Relaxed surfaces of NiAs2O6 (P-31m)

Miller indices refer to the conventional cell with roughly a = 4.8 Å, c = 4.5 Å. A slab's termination, or an adsorbate's site, needn't be the most stable one. Unless it was free, the lattice is the bulk crystal's, which may come from another functional.

A (10-12) slab (16 As, 8 Ni and 48 O atoms), relaxed in r2SCAN:
72
Lattice="4.7726 0 0 0 18.7545 0 0 0 21.608" pbc="T T F"
O 2.797 0.906 6.909
O 2.797 10.284 6.909
O 2.019 3.885 7.161
O 2.019 13.262 7.161
O 0.865 8.587 7.556
O 0.865 17.965 7.556
As 2.691 2.468 7.751
As 2.691 11.846 7.751
Ni 2.377 5.643 8.042
O 3.231 7.588 8.01
Ni 2.377 15.02 8.042
O 3.231 16.966 8.01
O 4.2 2.799 8.316
O 4.2 12.176 8.316
As 2.321 9.231 8.363
As 2.321 18.608 8.363
O 0.612 6.185 8.779
O 0.612 15.563 8.779
O 1.719 1.555 8.939
O 1.719 10.933 8.939
As 4.75 7.979 8.988
As 4.75 17.356 8.988
O 3.867 0.145 9.333
O 3.867 9.522 9.333
O 3.233 4.921 9.667
O 3.233 14.298 9.667
O 1.501 8.522 9.866
O 1.501 17.899 9.865
Ni 0.038 2.03 9.988
Ni 0.038 11.408 9.988
O 0.89 3.946 10.249
O 0.89 13.323 10.249
As 0.008 5.552 10.394
As 0.008 14.929 10.394
O 4.091 7.222 10.528
O 4.091 16.599 10.528
O 3.068 2.692 11.08
O 3.068 12.07 11.08
As 2.378 4.363 11.214
As 2.378 13.74 11.214
O 1.496 5.969 11.359
O 1.496 15.346 11.359
Ni 2.348 7.884 11.62
Ni 2.348 17.261 11.62
O 0.885 1.393 11.743
O 0.885 10.77 11.742
O 3.926 4.993 11.941
O 3.926 14.371 11.941
O 3.292 0.392 12.275
O 3.292 9.77 12.275
As 2.409 1.935 12.62
As 2.409 11.313 12.62
O 0.667 8.359 12.669
O 0.667 17.736 12.669
O 1.774 3.729 12.829
O 1.774 13.106 12.829
As 0.065 0.684 13.245
As 0.065 10.061 13.245
O 2.958 7.115 13.292
O 2.958 16.493 13.292
O 3.927 2.326 13.598
Ni 0.009 4.271 13.566
O 3.928 11.703 13.598
Ni 0.009 13.649 13.566
As 4.468 7.446 13.857
As 4.468 16.823 13.857
O 1.521 1.327 14.052
O 1.521 10.704 14.052
O 0.367 6.03 14.447
O 0.367 15.407 14.447
O 4.361 9.008 14.699
O 4.361 18.385 14.699

A (10-12) slab with H2O added as an adsorbate (32 As, 2 H, 16 Ni and 97 O atoms), relaxed in r2SCAN with the first 80 atoms held:
147
Lattice="9.5451 0 0 0 18.7545 0 0 0 21.608" pbc="T T F"
O 2.797 0.906 5.659
O 7.57 0.906 5.659
O 2.797 10.284 5.659
O 7.57 10.284 5.659
O 2.019 3.885 5.911
O 6.792 3.885 5.911
O 2.019 13.262 5.911
O 6.792 13.262 5.911
O 0.865 8.587 6.306
O 5.638 8.587 6.306
O 0.865 17.965 6.306
O 5.638 17.965 6.306
As 2.691 2.468 6.501
As 7.463 2.468 6.501
As 2.691 11.846 6.501
As 7.463 11.846 6.501
Ni 2.377 5.643 6.792
Ni 7.149 5.643 6.792
O 3.231 7.588 6.76
O 8.004 7.588 6.76
Ni 2.377 15.02 6.792
Ni 7.15 15.02 6.792
O 3.231 16.966 6.76
O 8.004 16.966 6.76
O 4.2 2.799 7.066
O 8.973 2.799 7.066
As 2.321 9.231 7.113
As 7.094 9.231 7.113
O 4.2 12.176 7.066
O 8.973 12.176 7.066
As 2.321 18.608 7.113
As 7.094 18.608 7.113
O 0.612 6.185 7.529
O 5.385 6.185 7.529
O 0.612 15.563 7.529
O 5.385 15.563 7.529
O 1.719 1.555 7.689
O 6.492 1.555 7.689
As 4.75 7.979 7.738
As 9.522 7.979 7.738
O 1.719 10.933 7.689
O 6.491 10.933 7.689
As 4.75 17.356 7.738
As 9.522 17.356 7.738
O 3.867 0.145 8.083
O 8.639 0.145 8.083
O 3.867 9.522 8.083
O 8.639 9.522 8.083
O 3.233 4.921 8.417
O 8.005 4.921 8.417
O 3.233 14.298 8.417
O 8.005 14.298 8.417
O 1.501 8.522 8.616
O 6.274 8.522 8.616
O 1.501 17.899 8.615
O 6.274 17.899 8.615
Ni 0.038 2.03 8.738
Ni 4.811 2.03 8.738
Ni 0.038 11.408 8.738
Ni 4.811 11.408 8.738
O 0.89 3.946 8.999
O 5.663 3.946 8.999
O 0.89 13.323 8.999
O 5.663 13.323 8.999
As 0.008 5.552 9.144
As 4.781 5.552 9.144
As 0.008 14.929 9.144
As 4.781 14.929 9.144
O 4.091 7.222 9.278
O 8.863 7.222 9.278
O 4.091 16.599 9.278
O 8.864 16.599 9.278
O 3.068 2.692 9.83
O 7.84 2.692 9.83
O 3.068 12.07 9.83
O 7.841 12.07 9.83
As 2.378 4.363 9.964
As 7.151 4.363 9.964
As 2.378 13.74 9.964
As 7.151 13.74 9.964
O 1.495 5.969 10.108
O 6.268 5.968 10.109
O 1.498 15.347 10.109
O 6.266 15.345 10.112
Ni 2.343 7.878 10.366
Ni 7.115 7.882 10.369
Ni 2.339 17.264 10.373
Ni 7.12 17.262 10.365
O 0.886 1.41 10.493
O 5.653 1.395 10.492
O 0.881 10.755 10.491
O 5.638 10.761 10.486
O 3.926 4.995 10.691
O 8.699 4.994 10.691
O 3.925 14.37 10.69
O 8.706 14.364 10.701
O 3.289 0.397 11.031
O 8.065 0.408 11.018
O 8.041 9.74 10.987
O 3.273 9.765 11.031
As 2.412 1.943 11.372
As 7.176 1.939 11.366
O 0.658 8.348 11.42
O 5.425 8.351 11.42
As 2.401 11.317 11.359
As 7.167 11.296 11.352
O 5.436 17.74 11.416
O 0.664 17.767 11.43
O 1.778 3.737 11.58
O 6.543 3.731 11.577
O 1.776 13.097 11.564
O 6.536 13.09 11.575
As 0.062 0.712 11.993
As 4.837 0.684 11.996
O 2.945 7.109 12.043
O 7.718 7.103 12.043
As 0.031 10.041 11.968
As 4.822 10.051 11.994
O 2.956 16.493 12.04
O 7.725 16.518 12.042
O 8.695 2.344 12.345
Ni 0.008 4.266 12.314
Ni 4.779 4.267 12.315
O 8.67 11.639 12.337
Ni 4.779 13.648 12.311
O 3.93 2.331 12.351
O 3.912 11.694 12.356
Ni 0.055 13.695 12.427
As 4.455 7.438 12.608
As 9.228 7.433 12.609
As 4.465 16.824 12.603
As 9.223 16.876 12.623
O 6.293 1.329 12.8
O 1.519 1.35 12.803
O 1.496 10.695 12.801
O 6.28 10.685 12.79
O 0.36 6.024 13.205
O 5.127 6.025 13.203
O 5.135 15.407 13.196
O 0.364 15.513 13.274
O 9.113 9 13.44
O 4.363 18.385 13.45
O 9.106 18.446 13.444
O 4.346 8.999 13.452
H 1.05 12.03 13.952
O 0.823 12.965 14.146
H 0.262 12.978 14.928

A (10-12) slab (32 As, 16 Ni and 96 O atoms), relaxed in r2SCAN with the first 80 atoms held:
144
Lattice="9.5451 0 0 0 18.7545 0 0 0 21.608" pbc="T T F"
O 2.797 0.906 5.659
O 7.57 0.906 5.659
O 2.797 10.284 5.659
O 7.57 10.284 5.659
O 2.019 3.885 5.911
O 6.792 3.885 5.911
O 2.019 13.262 5.911
O 6.792 13.262 5.911
O 0.865 8.587 6.306
O 5.638 8.587 6.306
O 0.865 17.965 6.306
O 5.638 17.965 6.306
As 2.691 2.468 6.501
As 7.463 2.468 6.501
As 2.691 11.846 6.501
As 7.463 11.846 6.501
Ni 2.377 5.643 6.792
Ni 7.149 5.643 6.792
O 3.231 7.588 6.76
O 8.004 7.588 6.76
Ni 2.377 15.02 6.792
Ni 7.15 15.02 6.792
O 3.231 16.966 6.76
O 8.004 16.966 6.76
O 4.2 2.799 7.066
O 8.973 2.799 7.066
As 2.321 9.231 7.113
As 7.094 9.231 7.113
O 4.2 12.176 7.066
O 8.973 12.176 7.066
As 2.321 18.608 7.113
As 7.094 18.608 7.113
O 0.612 6.185 7.529
O 5.385 6.185 7.529
O 0.612 15.563 7.529
O 5.385 15.563 7.529
O 1.719 1.555 7.689
O 6.492 1.555 7.689
As 4.75 7.979 7.738
As 9.522 7.979 7.738
O 1.719 10.933 7.689
O 6.491 10.933 7.689
As 4.75 17.356 7.738
As 9.522 17.356 7.738
O 3.867 0.145 8.083
O 8.639 0.145 8.083
O 3.867 9.522 8.083
O 8.639 9.522 8.083
O 3.233 4.921 8.417
O 8.005 4.921 8.417
O 3.233 14.298 8.417
O 8.005 14.298 8.417
O 1.501 8.522 8.616
O 6.274 8.522 8.616
O 1.501 17.899 8.615
O 6.274 17.899 8.615
Ni 0.038 2.03 8.738
Ni 4.811 2.03 8.738
Ni 0.038 11.408 8.738
Ni 4.811 11.408 8.738
O 0.89 3.946 8.999
O 5.663 3.946 8.999
O 0.89 13.323 8.999
O 5.663 13.323 8.999
As 0.008 5.552 9.144
As 4.781 5.552 9.144
As 0.008 14.929 9.144
As 4.781 14.929 9.144
O 4.091 7.222 9.278
O 8.863 7.222 9.278
O 4.091 16.599 9.278
O 8.864 16.599 9.278
O 3.068 2.692 9.83
O 7.84 2.692 9.83
O 3.068 12.07 9.83
O 7.841 12.07 9.83
As 2.378 4.363 9.964
As 7.151 4.363 9.964
As 2.378 13.74 9.964
As 7.151 13.74 9.964
O 1.496 5.968 10.109
O 6.269 5.968 10.109
O 1.496 15.346 10.109
O 6.269 15.346 10.109
Ni 2.348 7.884 10.37
Ni 7.121 7.885 10.37
Ni 2.348 17.261 10.37
Ni 7.121 17.261 10.369
O 0.885 1.393 10.492
O 5.658 1.392 10.492
O 0.885 10.77 10.493
O 5.658 10.77 10.493
O 3.926 4.993 10.691
O 8.699 4.994 10.691
O 3.926 14.371 10.691
O 8.699 14.371 10.691
O 3.292 0.393 11.025
O 8.065 0.392 11.025
O 3.293 9.77 11.025
O 8.065 9.77 11.025
As 2.41 1.935 11.37
As 7.182 1.935 11.369
O 0.668 8.359 11.419
O 5.44 8.359 11.419
As 2.409 11.312 11.37
As 7.182 11.312 11.369
O 0.668 17.736 11.418
O 5.44 17.737 11.418
O 1.774 3.729 11.579
O 6.546 3.729 11.579
O 1.774 13.106 11.579
O 6.547 13.106 11.579
As 0.065 0.684 11.995
As 4.838 0.683 11.995
O 2.958 7.115 12.041
O 7.73 7.115 12.041
As 0.065 10.062 11.996
As 4.838 10.061 11.996
O 2.959 16.492 12.041
O 7.731 16.493 12.042
O 3.928 2.326 12.348
O 8.7 2.326 12.348
Ni 0.01 4.273 12.316
Ni 4.783 4.272 12.315
O 3.928 11.704 12.348
O 8.7 11.703 12.348
Ni 0.011 13.65 12.316
Ni 4.782 13.649 12.316
As 4.468 7.446 12.607
As 9.24 7.447 12.607
As 4.469 16.823 12.607
As 9.241 16.824 12.606
O 1.521 1.327 12.802
O 6.294 1.327 12.801
O 1.522 10.705 12.802
O 6.294 10.704 12.802
O 0.367 6.031 13.197
O 5.14 6.03 13.197
O 0.368 15.407 13.194
O 5.141 15.408 13.196
O 4.361 9.008 13.449
O 9.133 9.009 13.449
O 4.362 18.385 13.448
O 9.134 18.385 13.448

A (10-12) slab with NH3 added as an adsorbate (32 As, 3 H, 1 N, 16 Ni and 96 O atoms), relaxed in r2SCAN with the first 80 atoms held:
148
Lattice="9.5451 0 0 0 18.7545 0 0 0 21.608" pbc="T T F"
O 2.797 0.906 5.659
O 7.57 0.906 5.659
O 2.797 10.284 5.659
O 7.57 10.284 5.659
O 2.019 3.885 5.911
O 6.792 3.885 5.911
O 2.019 13.262 5.911
O 6.792 13.262 5.911
O 0.865 8.587 6.306
O 5.638 8.587 6.306
O 0.865 17.965 6.306
O 5.638 17.965 6.306
As 2.691 2.468 6.501
As 7.463 2.468 6.501
As 2.691 11.846 6.501
As 7.463 11.846 6.501
Ni 2.377 5.643 6.792
Ni 7.149 5.643 6.792
O 3.231 7.588 6.76
O 8.004 7.588 6.76
Ni 2.377 15.02 6.792
Ni 7.15 15.02 6.792
O 3.231 16.966 6.76
O 8.004 16.966 6.76
O 4.2 2.799 7.066
O 8.973 2.799 7.066
As 2.321 9.231 7.113
As 7.094 9.231 7.113
O 4.2 12.176 7.066
O 8.973 12.176 7.066
As 2.321 18.608 7.113
As 7.094 18.608 7.113
O 0.612 6.185 7.529
O 5.385 6.185 7.529
O 0.612 15.563 7.529
O 5.385 15.563 7.529
O 1.719 1.555 7.689
O 6.492 1.555 7.689
As 4.75 7.979 7.738
As 9.522 7.979 7.738
O 1.719 10.933 7.689
O 6.491 10.933 7.689
As 4.75 17.356 7.738
As 9.522 17.356 7.738
O 3.867 0.145 8.083
O 8.639 0.145 8.083
O 3.867 9.522 8.083
O 8.639 9.522 8.083
O 3.233 4.921 8.417
O 8.005 4.921 8.417
O 3.233 14.298 8.417
O 8.005 14.298 8.417
O 1.501 8.522 8.616
O 6.274 8.522 8.616
O 1.501 17.899 8.615
O 6.274 17.899 8.615
Ni 0.038 2.03 8.738
Ni 4.811 2.03 8.738
Ni 0.038 11.408 8.738
Ni 4.811 11.408 8.738
O 0.89 3.946 8.999
O 5.663 3.946 8.999
O 0.89 13.323 8.999
O 5.663 13.323 8.999
As 0.008 5.552 9.144
As 4.781 5.552 9.144
As 0.008 14.929 9.144
As 4.781 14.929 9.144
O 4.091 7.222 9.278
O 8.863 7.222 9.278
O 4.091 16.599 9.278
O 8.864 16.599 9.278
O 3.068 2.692 9.83
O 7.84 2.692 9.83
O 3.068 12.07 9.83
O 7.841 12.07 9.83
As 2.378 4.363 9.964
As 7.151 4.363 9.964
As 2.378 13.74 9.964
As 7.151 13.74 9.964
O 1.504 5.977 10.109
O 1.496 15.342 10.108
O 6.267 15.343 10.106
O 6.224 5.961 10.245
Ni 2.327 7.888 10.375
Ni 7.099 7.953 10.411
Ni 2.345 17.262 10.376
Ni 7.103 17.255 10.374
O 0.857 1.369 10.47
O 5.618 1.383 10.471
O 0.866 10.788 10.491
O 5.652 10.822 10.497
O 3.942 5.036 10.687
O 8.704 5 10.695
O 3.927 14.367 10.688
O 8.7 14.367 10.687
O 3.245 0.328 10.959
O 8.024 0.338 10.962
O 3.286 9.824 11.031
O 8.039 9.796 11.037
As 7.14 1.878 11.338
As 2.395 1.897 11.354
O 0.637 8.396 11.423
As 2.382 11.344 11.363
As 7.184 11.352 11.377
O 0.636 17.702 11.415
O 5.411 17.713 11.418
O 5.407 8.47 11.526
O 1.77 3.704 11.556
O 6.561 3.743 11.557
O 1.758 13.116 11.573
O 6.554 13.129 11.58
As 0.016 0.648 11.951
As 4.769 0.665 11.994
As 0.052 10.097 11.999
As 4.815 10.201 12.001
O 2.94 16.451 12.044
O 7.701 16.451 12.04
Ni 5.339 5.107 12.111
O 7.703 7.146 12.061
O 2.938 7.194 12.091
O 8.637 2.236 12.322
O 8.7 11.731 12.349
O 3.906 11.784 12.341
Ni 0.002 13.67 12.323
Ni 4.785 13.686 12.324
O 3.844 2.166 12.384
Ni 0.037 4.256 12.428
As 9.215 7.505 12.629
As 4.446 16.805 12.607
As 9.204 16.804 12.608
As 4.361 7.699 12.738
O 1.466 1.267 12.774
O 6.259 1.278 12.768
O 1.511 10.734 12.801
O 6.282 10.792 12.814
O 0.342 15.399 13.219
O 5.131 15.401 13.218
O 0.363 6.15 13.271
O 9.095 9.077 13.446
O 9.075 18.364 13.429
O 5.104 6.399 13.475
O 4.244 9.261 13.498
O 4.321 18.345 13.452
H 1.112 2.754 14.136
N 0.591 3.624 14.247
H 1.173 4.324 14.694
H 9.351 3.428 14.859

A (10-12) slab with NH3 added as an adsorbate (32 As, 3 H, 1 N, 16 Ni and 96 O atoms), relaxed in r2SCAN with the first 80 atoms held:
148
Lattice="9.5451 0 0 0 18.7545 0 0 0 21.608" pbc="T T F"
O 2.797 0.906 5.659
O 7.57 0.906 5.659
O 2.797 10.284 5.659
O 7.57 10.284 5.659
O 2.019 3.885 5.911
O 6.792 3.885 5.911
O 2.019 13.262 5.911
O 6.792 13.262 5.911
O 0.865 8.587 6.306
O 5.638 8.587 6.306
O 0.865 17.965 6.306
O 5.638 17.965 6.306
As 2.691 2.468 6.501
As 7.463 2.468 6.501
As 2.691 11.846 6.501
As 7.463 11.846 6.501
Ni 2.377 5.643 6.792
Ni 7.149 5.643 6.792
O 3.231 7.588 6.76
O 8.004 7.588 6.76
Ni 2.377 15.02 6.792
Ni 7.15 15.02 6.792
O 3.231 16.966 6.76
O 8.004 16.966 6.76
O 4.2 2.799 7.066
O 8.973 2.799 7.066
As 2.321 9.231 7.113
As 7.094 9.231 7.113
O 4.2 12.176 7.066
O 8.973 12.176 7.066
As 2.321 18.608 7.113
As 7.094 18.608 7.113
O 0.612 6.185 7.529
O 5.385 6.185 7.529
O 0.612 15.563 7.529
O 5.385 15.563 7.529
O 1.719 1.555 7.689
O 6.492 1.555 7.689
As 4.75 7.979 7.738
As 9.522 7.979 7.738
O 1.719 10.933 7.689
O 6.491 10.933 7.689
As 4.75 17.356 7.738
As 9.522 17.356 7.738
O 3.867 0.145 8.083
O 8.639 0.145 8.083
O 3.867 9.522 8.083
O 8.639 9.522 8.083
O 3.233 4.921 8.417
O 8.005 4.921 8.417
O 3.233 14.298 8.417
O 8.005 14.298 8.417
O 1.501 8.522 8.616
O 6.274 8.522 8.616
O 1.501 17.899 8.615
O 6.274 17.899 8.615
Ni 0.038 2.03 8.738
Ni 4.811 2.03 8.738
Ni 0.038 11.408 8.738
Ni 4.811 11.408 8.738
O 0.89 3.946 8.999
O 5.663 3.946 8.999
O 0.89 13.323 8.999
O 5.663 13.323 8.999
As 0.008 5.552 9.144
As 4.781 5.552 9.144
As 0.008 14.929 9.144
As 4.781 14.929 9.144
O 4.091 7.222 9.278
O 8.863 7.222 9.278
O 4.091 16.599 9.278
O 8.864 16.599 9.278
O 3.068 2.692 9.83
O 7.84 2.692 9.83
O 3.068 12.07 9.83
O 7.841 12.07 9.83
As 2.378 4.363 9.964
As 7.151 4.363 9.964
As 2.378 13.74 9.964
As 7.151 13.74 9.964
O 1.496 5.967 10.11
O 6.267 5.968 10.109
O 1.499 15.345 10.111
O 6.272 15.344 10.126
Ni 2.347 7.88 10.367
Ni 7.119 7.881 10.369
Ni 2.341 17.257 10.384
Ni 7.204 17.264 10.442
O 0.887 1.385 10.495
O 5.646 1.395 10.488
O 0.88 10.757 10.485
O 5.65 10.76 10.486
O 3.924 4.994 10.692
O 8.697 4.996 10.69
O 3.927 14.367 10.694
O 8.69 14.368 10.681
O 3.295 0.385 11.035
O 8.065 0.409 10.965
O 3.286 9.765 11.023
O 8.057 9.75 11.009
As 2.4 1.933 11.371
As 7.177 1.935 11.351
O 0.663 8.345 11.417
O 5.433 8.351 11.419
As 2.4 11.311 11.364
As 7.175 11.294 11.356
O 5.483 17.735 11.425
O 0.724 17.754 11.533
O 1.772 3.727 11.578
O 6.537 3.727 11.572
O 1.767 13.09 11.572
O 6.548 13.089 11.579
As 0.029 0.697 11.997
As 4.838 0.692 11.989
O 2.951 7.109 12.042
O 7.723 7.105 12.043
As 0.06 10.044 11.986
As 4.829 10.053 11.992
O 2.998 16.481 12.051
O 7.866 16.517 12.134
O 8.689 2.353 12.318
Ni 0.001 4.267 12.307
Ni 4.781 4.272 12.312
O 3.923 11.696 12.348
O 8.688 11.667 12.344
Ni 4.787 13.621 12.302
Ni 9.507 13.582 12.287
O 3.925 2.322 12.354
As 4.46 7.441 12.607
As 9.234 7.434 12.607
As 4.525 16.808 12.586
O 1.513 1.34 12.807
O 6.294 1.326 12.792
O 1.514 10.692 12.794
O 6.288 10.688 12.793
As 9.375 16.835 12.795
O 0.341 15.228 13.15
O 0.36 6.021 13.203
O 5.129 6.026 13.205
O 5.165 15.389 13.202
O 4.353 9.002 13.45
O 9.128 8.996 13.445
O 4.36 18.365 13.445
O 8.954 18.565 13.402
H 1.913 17.992 13.965
N 1.335 17.22 14.294
H 1.885 16.376 14.389
H 0.901 17.483 15.171

A (10-12) slab (32 As, 16 Ni and 96 O atoms), relaxed in r2SCAN with the first 80 atoms held:
144
Lattice="9.5451 0 0 0 18.7545 0 0 0 21.608" pbc="T T F"
O 2.797 0.906 5.659
O 7.57 0.906 5.659
O 2.797 10.284 5.659
O 7.57 10.284 5.659
O 2.019 3.885 5.911
O 6.792 3.885 5.911
O 2.019 13.262 5.911
O 6.792 13.262 5.911
O 0.865 8.587 6.306
O 5.638 8.587 6.306
O 0.865 17.965 6.306
O 5.638 17.965 6.306
As 2.691 2.468 6.501
As 7.463 2.468 6.501
As 2.691 11.846 6.501
As 7.463 11.846 6.501
Ni 2.377 5.643 6.792
Ni 7.149 5.643 6.792
O 3.231 7.588 6.76
O 8.004 7.588 6.76
Ni 2.377 15.02 6.792
Ni 7.15 15.02 6.792
O 3.231 16.966 6.76
O 8.004 16.966 6.76
O 4.2 2.799 7.066
O 8.973 2.799 7.066
As 2.321 9.231 7.113
As 7.094 9.231 7.113
O 4.2 12.176 7.066
O 8.973 12.176 7.066
As 2.321 18.608 7.113
As 7.094 18.608 7.113
O 0.612 6.185 7.529
O 5.385 6.185 7.529
O 0.612 15.563 7.529
O 5.385 15.563 7.529
O 1.719 1.555 7.689
O 6.492 1.555 7.689
As 4.75 7.979 7.738
As 9.522 7.979 7.738
O 1.719 10.933 7.689
O 6.491 10.933 7.689
As 4.75 17.356 7.738
As 9.522 17.356 7.738
O 3.867 0.145 8.083
O 8.639 0.145 8.083
O 3.867 9.522 8.083
O 8.639 9.522 8.083
O 3.233 4.921 8.417
O 8.005 4.921 8.417
O 3.233 14.298 8.417
O 8.005 14.298 8.417
O 1.501 8.522 8.616
O 6.274 8.522 8.616
O 1.501 17.899 8.615
O 6.274 17.899 8.615
Ni 0.038 2.03 8.738
Ni 4.811 2.03 8.738
Ni 0.038 11.408 8.738
Ni 4.811 11.408 8.738
O 0.89 3.946 8.999
O 5.663 3.946 8.999
O 0.89 13.323 8.999
O 5.663 13.323 8.999
As 0.008 5.552 9.144
As 4.781 5.552 9.144
As 0.008 14.929 9.144
As 4.781 14.929 9.144
O 4.091 7.222 9.278
O 8.863 7.222 9.278
O 4.091 16.599 9.278
O 8.864 16.599 9.278
O 3.068 2.692 9.83
O 7.84 2.692 9.83
O 3.068 12.07 9.83
O 7.841 12.07 9.83
As 2.378 4.363 9.964
As 7.151 4.363 9.964
As 2.378 13.74 9.964
As 7.151 13.74 9.964
O 1.501 5.974 10.11
O 1.496 15.341 10.109
O 6.267 15.343 10.107
O 6.227 5.96 10.238
Ni 2.336 7.887 10.372
Ni 7.093 7.951 10.417
Ni 2.35 17.267 10.38
Ni 7.109 17.261 10.375
O 0.866 1.382 10.479
O 5.637 1.39 10.478
O 0.864 10.764 10.49
O 5.657 10.818 10.497
O 3.941 5.035 10.688
O 8.698 5.007 10.688
O 3.926 14.365 10.688
O 8.7 14.366 10.687
O 3.258 0.331 10.964
O 8.048 0.372 10.999
O 3.289 9.819 11.022
O 8.038 9.777 11.044
As 2.409 1.893 11.366
As 7.152 1.899 11.356
O 0.636 8.353 11.409
As 2.376 11.333 11.359
As 7.19 11.346 11.381
O 0.651 17.718 11.421
O 5.427 17.722 11.417
O 5.407 8.466 11.529
O 1.767 3.713 11.563
O 6.568 3.754 11.56
O 1.752 13.105 11.571
O 6.558 13.126 11.582
As 0.043 0.669 11.978
As 4.788 0.674 11.999
As 0.054 10.058 12.001
As 4.816 10.198 12
O 2.955 16.456 12.042
O 7.717 16.465 12.036
Ni 5.326 5.097 12.13
O 7.697 7.12 12.058
O 2.936 7.195 12.092
O 8.67 2.309 12.331
Ni 0.016 4.227 12.293
O 3.901 11.778 12.338
Ni 0.004 13.672 12.326
Ni 4.787 13.686 12.325
O 3.866 2.179 12.374
O 8.705 11.706 12.353
As 9.224 7.435 12.609
As 4.461 16.812 12.607
As 9.218 16.818 12.61
As 4.358 7.699 12.744
O 1.481 1.299 12.788
O 6.277 1.297 12.781
O 1.512 10.702 12.798
O 6.281 10.789 12.814
O 0.342 6.016 13.186
O 0.35 15.406 13.212
O 5.146 15.404 13.21
O 9.091 18.377 13.438
O 5.102 6.4 13.478
O 9.124 8.999 13.45
O 4.24 9.264 13.495
O 4.34 18.353 13.451

A (10-12) slab (32 As, 16 Ni and 96 O atoms), relaxed in HSE06+D4 with the first 80 atoms held:
144
Lattice="9.5451 0 0 0 18.7545 0 0 0 21.608" pbc="T T F"
O 2.797 0.906 5.659
O 7.57 0.906 5.659
O 2.797 10.284 5.659
O 7.57 10.284 5.659
O 2.019 3.885 5.911
O 6.792 3.885 5.911
O 2.019 13.262 5.911
O 6.792 13.262 5.911
O 0.865 8.587 6.306
O 5.638 8.587 6.306
O 0.865 17.965 6.306
O 5.638 17.965 6.306
As 2.691 2.468 6.501
As 7.463 2.468 6.501
As 2.691 11.846 6.501
As 7.463 11.846 6.501
Ni 2.377 5.643 6.792
Ni 7.149 5.643 6.792
O 3.231 7.588 6.76
O 8.004 7.588 6.76
Ni 2.377 15.02 6.792
Ni 7.15 15.02 6.792
O 3.231 16.966 6.76
O 8.004 16.966 6.76
O 4.2 2.799 7.066
O 8.973 2.799 7.066
As 2.321 9.231 7.113
As 7.094 9.231 7.113
O 4.2 12.176 7.066
O 8.973 12.176 7.066
As 2.321 18.608 7.113
As 7.094 18.608 7.113
O 0.612 6.185 7.529
O 5.385 6.185 7.529
O 0.612 15.563 7.529
O 5.385 15.563 7.529
O 1.719 1.555 7.689
O 6.492 1.555 7.689
As 4.75 7.979 7.738
As 9.522 7.979 7.738
O 1.719 10.933 7.689
O 6.491 10.933 7.689
As 4.75 17.356 7.738
As 9.522 17.356 7.738
O 3.867 0.145 8.083
O 8.639 0.145 8.083
O 3.867 9.522 8.083
O 8.639 9.522 8.083
O 3.233 4.921 8.417
O 8.005 4.921 8.417
O 3.233 14.298 8.417
O 8.005 14.298 8.417
O 1.501 8.522 8.616
O 6.274 8.522 8.616
O 1.501 17.899 8.615
O 6.274 17.899 8.615
Ni 0.038 2.03 8.738
Ni 4.811 2.03 8.738
Ni 0.038 11.408 8.738
Ni 4.811 11.408 8.738
O 0.89 3.946 8.999
O 5.663 3.946 8.999
O 0.89 13.323 8.999
O 5.663 13.323 8.999
As 0.008 5.552 9.144
As 4.781 5.552 9.144
As 0.008 14.929 9.144
As 4.781 14.929 9.144
O 4.091 7.222 9.278
O 8.863 7.222 9.278
O 4.091 16.599 9.278
O 8.864 16.599 9.278
O 3.068 2.692 9.83
O 7.84 2.692 9.83
O 3.068 12.07 9.83
O 7.841 12.07 9.83
As 2.378 4.363 9.964
As 7.151 4.363 9.964
As 2.378 13.74 9.964
As 7.151 13.74 9.964
O 1.491 5.954 10.099
O 6.263 5.954 10.099
O 1.491 15.332 10.099
O 6.263 15.332 10.099
Ni 2.347 7.89 10.355
Ni 7.119 7.89 10.355
Ni 2.347 17.268 10.355
Ni 7.119 17.268 10.355
O 0.896 1.402 10.483
O 5.669 1.402 10.483
O 0.896 10.779 10.483
O 5.669 10.779 10.483
O 3.921 4.993 10.673
O 8.693 4.993 10.673
O 3.921 14.37 10.673
O 8.693 14.37 10.673
O 3.304 0.413 11.01
O 8.077 0.413 11.01
O 3.304 9.79 11.01
O 8.077 9.79 11.01
As 2.418 1.939 11.35
As 7.19 1.939 11.35
O 0.663 8.385 11.399
O 5.436 8.385 11.399
As 2.418 11.317 11.35
As 7.191 11.317 11.35
O 0.663 17.763 11.399
O 5.436 17.763 11.399
O 1.782 3.725 11.558
O 6.555 3.725 11.558
O 1.782 13.102 11.558
O 6.555 13.102 11.558
As 0.069 0.706 11.965
As 4.841 0.706 11.965
O 2.971 7.137 12.022
O 7.744 7.137 12.022
As 0.069 10.083 11.965
As 4.841 10.083 11.965
O 2.971 16.514 12.022
O 7.744 16.514 12.022
O 3.933 2.327 12.316
O 8.705 2.327 12.316
Ni 0.025 4.302 12.301
Ni 4.797 4.302 12.301
O 3.933 11.704 12.316
O 8.706 11.704 12.316
Ni 0.025 13.679 12.301
Ni 4.797 13.679 12.301
As 4.473 7.482 12.576
As 9.246 7.482 12.576
As 4.473 16.859 12.576
As 9.246 16.859 12.576
O 1.523 1.339 12.767
O 6.296 1.339 12.767
O 1.523 10.716 12.767
O 6.296 10.716 12.767
O 0.379 6.079 13.166
O 5.152 6.079 13.166
O 0.379 15.456 13.165
O 5.152 15.456 13.165
O 4.366 9.034 13.407
O 9.139 9.034 13.407
O 4.366 18.412 13.407
O 9.139 18.412 13.407
